Relaxed structures from a DFT study of MoF6 adsorbed on Co(0001), with a full layer of H in fcc hollows

They can include metastable forms and reference structures, such as a clean host or a free molecule. Learned potentials proposed many of the starting structures, and made any amorphous part.

A slab (Co64F6H16Mo, net moment 115.3 μB), relaxed in r2SCAN+rVV10 with the first 32 atoms held:
87
Lattice="9.8533 0 0 -4.9267 8.5332 0 0 0 28" pbc="T T F"
Co 0 1.422 5
Co 2.463 1.422 5
Co 4.927 1.422 5
Co 7.39 1.422 5
Co -1.232 3.555 5
Co 1.232 3.555 5
Co 3.695 3.555 5
Co 6.158 3.555 5
Co -2.463 5.689 5
Co 0 5.689 5
Co 2.463 5.689 5
Co 4.927 5.689 5
Co -3.695 7.822 5
Co -1.232 7.822 5
Co 1.232 7.822 5
Co 3.695 7.822 5
Co 1.232 0.711 7.001
Co 3.695 0.711 7.001
Co 6.158 0.711 7.001
Co 8.622 0.711 7.001
Co 0 2.844 7.001
Co 2.463 2.844 7.001
Co 4.927 2.844 7.001
Co 7.39 2.844 7.001
Co -1.232 4.978 7.001
Co 1.232 4.978 7.001
Co 3.695 4.978 7.001
Co 6.158 4.978 7.001
Co -2.463 7.111 7.001
Co 0 7.111 7.001
Co 2.463 7.111 7.001
Co 4.927 7.111 7.001
Co -2.485 5.702 9.05
Co -0.022 1.435 9.052
Co 2.443 1.434 9.054
Co 4.904 1.434 9.053
Co 7.366 1.434 9.054
Co -1.254 3.568 9.053
Co 1.21 3.569 9.052
Co 3.673 3.568 9.051
Co 6.136 3.568 9.05
Co -0.022 5.704 9.054
Co 2.441 5.702 9.05
Co 4.905 5.702 9.052
Co -3.717 7.835 9.051
Co -1.253 7.836 9.053
Co 1.208 7.836 9.054
Co 3.672 7.835 9.05
Co 1.216 0.726 11.033
Co 3.668 0.727 11.041
Co 6.141 0.726 11.039
Co 8.594 0.728 11.033
Co 4.904 2.85 11.036
Co -0.022 2.857 11.04
Co 2.442 2.851 11.033
Co 7.369 2.852 11.033
Co -1.249 4.993 11.033
Co 1.205 4.994 11.034
Co 3.67 4.988 11.024
Co 6.14 4.987 11.025
Co -2.478 7.129 11.035
Co -0.022 7.119 11.039
Co 2.432 7.129 11.035
Co 4.905 7.127 11.025
H -0.02 0.035 11.932
H 2.426 4.268 11.937
H 4.909 4.265 11.929
H 7.388 4.268 11.937
H -3.699 6.415 11.926
H 3.659 6.417 11.924
H 2.439 0.006 11.971
H 4.907 0.012 11.954
H 7.377 0.006 11.97
H 1.213 2.144 11.962
H 8.603 2.144 11.964
H 3.678 2.151 11.97
H 6.138 2.152 11.966
H -0.019 4.277 11.963
H -1.257 6.408 11.966
H 1.219 6.408 11.969
F 3.615 4.944 14.137
F 6.21 4.946 14.14
F 4.91 7.212 14.09
Mo 4.911 5.724 15.228
F -3.608 6.498 16.22
F 3.574 6.496 16.218
F 4.911 4.232 16.308

A slab (Co64F6H16Mo, net moment 115.3 μB), relaxed in r2SCAN+rVV10 with the first 32 atoms held:
87
Lattice="9.8533 0 0 -4.9267 8.5332 0 0 0 28" pbc="T T F"
Co 0 1.422 5
Co 2.463 1.422 5
Co 4.927 1.422 5
Co 7.39 1.422 5
Co -1.232 3.555 5
Co 1.232 3.555 5
Co 3.695 3.555 5
Co 6.158 3.555 5
Co -2.463 5.689 5
Co 0 5.689 5
Co 2.463 5.689 5
Co 4.927 5.689 5
Co -3.695 7.822 5
Co -1.232 7.822 5
Co 1.232 7.822 5
Co 3.695 7.822 5
Co 1.232 0.711 7.001
Co 3.695 0.711 7.001
Co 6.158 0.711 7.001
Co 8.622 0.711 7.001
Co 0 2.844 7.001
Co 2.463 2.844 7.001
Co 4.927 2.844 7.001
Co 7.39 2.844 7.001
Co -1.232 4.978 7.001
Co 1.232 4.978 7.001
Co 3.695 4.978 7.001
Co 6.158 4.978 7.001
Co -2.463 7.111 7.001
Co 0 7.111 7.001
Co 2.463 7.111 7.001
Co 4.927 7.111 7.001
Co -0.022 1.435 9.051
Co 2.441 1.437 9.054
Co 4.904 1.436 9.05
Co 7.368 1.434 9.052
Co -1.254 3.568 9.05
Co 1.21 3.569 9.053
Co 3.671 3.569 9.053
Co 6.135 3.568 9.05
Co -2.486 5.701 9.052
Co -0.021 5.701 9.054
Co 2.441 5.7 9.053
Co 4.903 5.7 9.054
Co -3.717 7.835 9.052
Co -1.254 7.835 9.052
Co 1.21 7.835 9.05
Co 3.673 7.835 9.051
Co 1.216 0.726 11.032
Co 3.668 0.727 11.035
Co 6.132 0.722 11.023
Co 8.603 0.722 11.027
Co -0.015 2.862 11.035
Co 2.441 2.852 11.039
Co 4.896 2.862 11.036
Co 7.367 2.861 11.023
Co -1.248 4.992 11.033
Co 1.205 4.993 11.041
Co 3.677 4.993 11.039
Co 6.132 4.993 11.035
Co -2.485 7.124 11.04
Co -0.021 7.117 11.033
Co 2.441 7.115 11.035
Co 4.905 7.117 11.032
H 0.001 -0.001 11.934
H 4.889 0.001 11.936
H -1.24 2.155 11.927
H 6.126 2.152 11.926
H 7.37 4.298 11.937
H 2.442 8.529 11.926
H 2.445 0.011 11.964
H 1.205 2.141 11.967
H 3.682 2.142 11.969
H -0.023 4.273 11.97
H 2.443 4.278 11.955
H 4.913 4.273 11.969
H -1.251 6.411 11.961
H 1.214 6.417 11.971
H 3.675 6.419 11.967
H 6.14 6.41 11.964
F 6.066 0.681 14.132
F 8.678 0.691 14.091
F 7.345 2.936 14.142
Mo 7.381 1.421 15.229
F -1.144 2.202 16.225
F 2.465 8.407 16.213
F 6.083 2.151 16.313

A slab (Co64F6H16Mo, net moment 115.3 μB), relaxed in r2SCAN+rVV10 with the first 32 atoms held:
87
Lattice="9.8533 0 0 -4.9267 8.5332 0 0 0 28" pbc="T T F"
Co 0 1.422 5
Co 2.463 1.422 5
Co 4.927 1.422 5
Co 7.39 1.422 5
Co -1.232 3.555 5
Co 1.232 3.555 5
Co 3.695 3.555 5
Co 6.158 3.555 5
Co -2.463 5.689 5
Co 0 5.689 5
Co 2.463 5.689 5
Co 4.927 5.689 5
Co -3.695 7.822 5
Co -1.232 7.822 5
Co 1.232 7.822 5
Co 3.695 7.822 5
Co 1.232 0.711 7.001
Co 3.695 0.711 7.001
Co 6.158 0.711 7.001
Co 8.622 0.711 7.001
Co 0 2.844 7.001
Co 2.463 2.844 7.001
Co 4.927 2.844 7.001
Co 7.39 2.844 7.001
Co -1.232 4.978 7.001
Co 1.232 4.978 7.001
Co 3.695 4.978 7.001
Co 6.158 4.978 7.001
Co -2.463 7.111 7.001
Co 0 7.111 7.001
Co 2.463 7.111 7.001
Co 4.927 7.111 7.001
Co -1.252 3.567 9.05
Co 6.136 3.568 9.05
Co -0.022 1.433 9.052
Co 2.442 1.434 9.055
Co 4.905 1.434 9.052
Co 7.368 1.433 9.052
Co 1.211 3.569 9.052
Co 3.673 3.569 9.052
Co -2.485 5.701 9.05
Co -0.021 5.701 9.052
Co 2.441 5.703 9.054
Co 4.904 5.701 9.052
Co -3.718 7.834 9.052
Co -1.253 7.834 9.052
Co 1.211 7.834 9.054
Co 3.672 7.833 9.054
Co 1.211 0.722 11.039
Co 3.673 0.723 11.04
Co 6.136 0.721 11.036
Co 8.601 0.721 11.036
Co 7.368 2.847 11.025
Co -0.018 2.854 11.032
Co 2.442 2.857 11.038
Co 4.901 2.852 11.032
Co -1.246 4.994 11.024
Co 1.212 4.99 11.036
Co 3.668 4.992 11.034
Co 6.13 4.994 11.025
Co -2.485 7.129 11.032
Co -0.02 7.125 11.035
Co 2.441 7.123 11.044
Co 4.901 7.126 11.035
H -1.235 2.14 11.946
H 6.125 2.141 11.947
H -0.007 4.265 11.945
H 4.891 4.265 11.939
H 7.373 4.273 11.904
H -3.711 6.429 11.941
H -1.255 6.425 11.944
H 2.445 0.01 11.966
H 4.909 0.01 11.963
H 7.371 0.017 11.965
H 9.834 0.01 11.962
H 1.212 2.144 11.962
H 3.677 2.143 11.964
H 2.445 4.278 11.962
H 1.206 6.407 11.967
H 3.682 6.407 11.968
F 6.056 5.015 14.109
F 7.387 2.771 14.164
F -1.186 5.024 14.156
Mo 7.35 4.285 15.25
F 6.02 3.508 16.245
F -2.514 5.834 16.232
F -1.211 3.555 16.338

A slab (Co64F6H16Mo, net moment 98.6 μB), relaxed in rev-vdW-DF2 with the first 32 atoms held:
87
Lattice="9.8918 0 0 -4.9459 8.5665 0 0 0 28.1092" pbc="T T F"
Co 0 1.428 5.019
Co 2.473 1.428 5.019
Co 4.946 1.428 5.019
Co 7.419 1.428 5.019
Co -1.237 3.569 5.019
Co 1.237 3.569 5.019
Co 3.709 3.569 5.019
Co 6.182 3.569 5.019
Co -2.473 5.711 5.019
Co 0 5.711 5.019
Co 2.473 5.711 5.019
Co 4.946 5.711 5.019
Co -3.709 7.853 5.019
Co -1.237 7.853 5.019
Co 1.237 7.853 5.019
Co 3.709 7.853 5.019
Co 1.237 0.714 7.028
Co 3.709 0.714 7.028
Co 6.182 0.714 7.028
Co 8.656 0.714 7.028
Co 0 2.855 7.028
Co 2.473 2.855 7.028
Co 4.946 2.855 7.028
Co 7.419 2.855 7.028
Co -1.237 4.997 7.028
Co 1.237 4.997 7.028
Co 3.709 4.997 7.028
Co 6.182 4.997 7.028
Co -2.473 7.139 7.028
Co 0 7.139 7.028
Co 2.473 7.139 7.028
Co 4.946 7.139 7.028
Co -0.001 1.429 9.048
Co 2.471 1.429 9.048
Co 4.944 1.429 9.048
Co 7.417 1.428 9.048
Co -1.237 3.571 9.048
Co 1.236 3.571 9.049
Co 3.707 3.571 9.049
Co 6.18 3.571 9.048
Co -2.474 5.712 9.049
Co -0.001 5.711 9.047
Co 2.471 5.711 9.049
Co 4.944 5.712 9.048
Co -3.711 7.853 9.049
Co -1.238 7.853 9.049
Co 1.235 7.853 9.048
Co 3.708 7.853 9.048
Co 1.235 0.715 11.029
Co 3.706 0.715 11.029
Co 6.179 0.714 11.026
Co 8.654 0.715 11.026
Co -0.001 2.857 11.029
Co 2.471 2.856 11.032
Co 4.943 2.857 11.029
Co 7.417 2.858 11.026
Co -1.238 4.999 11.029
Co 1.233 4.999 11.032
Co 3.708 4.999 11.032
Co 6.18 4.999 11.029
Co -2.475 7.14 11.032
Co -0.002 7.139 11.029
Co 2.471 7.139 11.029
Co 4.944 7.139 11.029
H -1.236 2.148 11.942
H 6.171 2.148 11.941
H -2.478 4.295 11.945
H -4.944 8.565 11.945
H -0.013 8.565 11.945
H 2.468 8.563 11.942
H 2.468 0.004 11.953
H 1.228 2.143 11.954
H 3.707 2.143 11.954
H -0.008 4.284 11.955
H 2.467 4.286 11.953
H 4.943 4.284 11.954
H -1.241 6.427 11.954
H 1.231 6.432 11.955
H 3.704 6.432 11.954
H 6.176 6.428 11.953
F 6.098 0.674 14.272
F 8.712 0.678 14.281
F 7.403 2.94 14.275
Mo 7.401 1.431 15.384
F -1.174 2.196 16.432
F 6.074 2.194 16.421
F 2.453 8.473 16.428

A slab (Co64F6H16Mo, net moment 100.4 μB), relaxed in vdW-DF2 with the first 32 atoms held:
87
Lattice="10.2031 0 0 -5.1016 8.8362 0 0 0 28.994" pbc="T T F"
Co 0 1.472 5.178
Co 2.55 1.472 5.178
Co 5.102 1.472 5.178
Co 7.652 1.472 5.178
Co -1.276 3.681 5.178
Co 1.276 3.681 5.178
Co 3.826 3.681 5.178
Co 6.377 3.681 5.178
Co -2.55 5.891 5.178
Co 0 5.891 5.178
Co 2.55 5.891 5.178
Co 5.102 5.891 5.178
Co -3.826 8.1 5.178
Co -1.276 8.1 5.178
Co 1.276 8.1 5.178
Co 3.826 8.1 5.178
Co 1.276 0.736 7.25
Co 3.826 0.736 7.25
Co 6.377 0.736 7.25
Co 8.928 0.736 7.25
Co 0 2.945 7.25
Co 2.55 2.945 7.25
Co 5.102 2.945 7.25
Co 7.652 2.945 7.25
Co -1.276 5.155 7.25
Co 1.276 5.155 7.25
Co 3.826 5.155 7.25
Co 6.377 5.155 7.25
Co -2.55 7.363 7.25
Co 0 7.363 7.25
Co 2.55 7.363 7.25
Co 5.102 7.363 7.25
Co -0.002 1.474 9.332
Co 2.548 1.475 9.333
Co 5.098 1.475 9.332
Co 7.65 1.474 9.333
Co -1.277 3.684 9.332
Co 1.273 3.684 9.334
Co 3.822 3.684 9.334
Co 6.373 3.684 9.332
Co -2.554 5.892 9.334
Co -0.002 5.892 9.333
Co 2.548 5.891 9.334
Co 5.098 5.892 9.333
Co -3.829 8.101 9.334
Co -1.278 8.101 9.334
Co 1.273 8.1 9.332
Co 3.824 8.1 9.332
Co 1.273 0.739 11.379
Co 3.82 0.74 11.379
Co 6.37 0.737 11.374
Co 8.926 0.737 11.373
Co -0.001 2.95 11.378
Co 2.546 2.946 11.383
Co 5.094 2.95 11.378
Co 7.648 2.951 11.374
Co -1.278 5.158 11.379
Co 1.27 5.158 11.383
Co 3.823 5.158 11.383
Co 6.371 5.158 11.379
Co -2.555 7.366 11.382
Co -0.005 7.363 11.379
Co 2.546 7.362 11.378
Co 5.098 7.364 11.379
H -1.276 2.218 12.248
H 6.36 2.218 12.247
H 2.543 8.832 12.248
H 2.543 0.004 12.272
H 1.263 2.212 12.273
H 3.821 2.212 12.273
H -2.559 4.436 12.258
H -0.011 4.421 12.274
H 2.542 4.423 12.271
H 5.096 4.421 12.273
H -1.283 6.631 12.272
H 1.267 6.636 12.274
H 3.818 6.636 12.273
H 6.369 6.632 12.272
H -5.099 8.834 12.258
H -0.02 8.834 12.258
F 6.317 0.703 14.594
F 8.979 0.717 14.601
F 7.635 3.016 14.592
Mo 7.641 1.481 15.731
F -1.223 2.268 16.788
F 6.286 2.254 16.78
F 2.545 8.765 16.79
